Relaxed crystal structures

BaBiSb (P21/m), relaxed in r2SCAN+rVV10:
{"group": "P2_1/m", "cell": {"a": 5.155, "b": 4.495, "c": 9.623, "beta": 102.55}, "sites": [["Ba", "2e", 0.0878, 0.25, 0.2063], ["Bi", "2e", 0.6897, 0.25, 0.4794], ["Sb", "2e", 0.4552, 0.25, 0.8991]]}

TlSb (Pm-3m), relaxed in r2SCAN+rVV10:
{"group": "Pm-3m", "cell": {"a": 3.839}, "sites": [["Tl", "1a", 0, 0, 0], ["Sb", "1b", 0.5, 0.5, 0.5]]}

SrSnSb2 (P4/mmm), relaxed in r2SCAN+rVV10:
{"group": "P4/mmm", "cell": {"a": 5.026, "c": 4.534}, "sites": [["Sr", "1a", 0, 0, 0], ["Sn", "1c", 0.5, 0.5, 0], ["Sb", "2e", 0, 0.5, 0.5]]}

BaPbBiSb (Pmmm), relaxed in r2SCAN+rVV10:
{"group": "Pmmm", "cell": {"a": 5.119, "b": 5.19, "c": 4.877}, "sites": [["Ba", "1a", 0, 0, 0], ["Pb", "1f", 0.5, 0.5, 0], ["Sb", "1d", 0.5, 0, 0.5], ["Bi", "1g", 0, 0.5, 0.5]]}

TlSb (Fm-3m), relaxed in PBEsol:
{"group": "Fm-3m", "cell": {"a": 6.143}, "sites": [["Tl", "4a", 0, 0, 0], ["Sb", "4b", 0.5, 0.5, 0.5]]}

CaSnSb2 (P4/mmm), relaxed in PBEsol:
{"group": "P4/mmm", "cell": {"a": 4.367, "c": 6.219}, "sites": [["Ca", "1a", 0, 0, 0], ["Sn", "1d", 0.5, 0.5, 0.5], ["Sb", "1c", 0.5, 0.5, 0], ["Sb", "1b", 0, 0, 0.5]]}

CaInSn3Sb3 (Pm-3m), relaxed in r2SCAN+rVV10:
{"group": "Pm-3m", "cell": {"a": 6.168}, "sites": [["Ca", "1a", 0, 0, 0], ["In", "1b", 0.5, 0.5, 0.5], ["Sn", "3c", 0, 0.5, 0.5], ["Sb", "3d", 0.5, 0, 0]]}

TlSb (Fm-3m), relaxed in r2SCAN:
{"group": "Fm-3m", "cell": {"a": 6.214}, "sites": [["Tl", "4a", 0, 0, 0], ["Sb", "4b", 0.5, 0.5, 0.5]]}

BaSn3Sb2 (P-3m1), relaxed in r2SCAN+rVV10:
{"group": "P-3m1", "cell": {"a": 5.47, "c": 7.043}, "sites": [["Ba", "1a", 0, 0, 0], ["Sn", "1b", 0, 0, 0.5], ["Sb", "2d", "1/3", "2/3", 0.2905], ["Sn", "2d", "1/3", "2/3", 0.7063]]}

CaSb2 (P21/m), relaxed in r2SCAN+rVV10:
{"group": "P2_1/m", "cell": {"a": 4.723, "b": 4.18, "c": 9.086, "beta": 106.44}, "sites": [["Ca", "2e", 0.0638, 0.25, 0.2152], ["Sb", "2e", 0.7058, 0.25, 0.4833], ["Sb", "2e", 0.4829, 0.25, 0.8846]]}
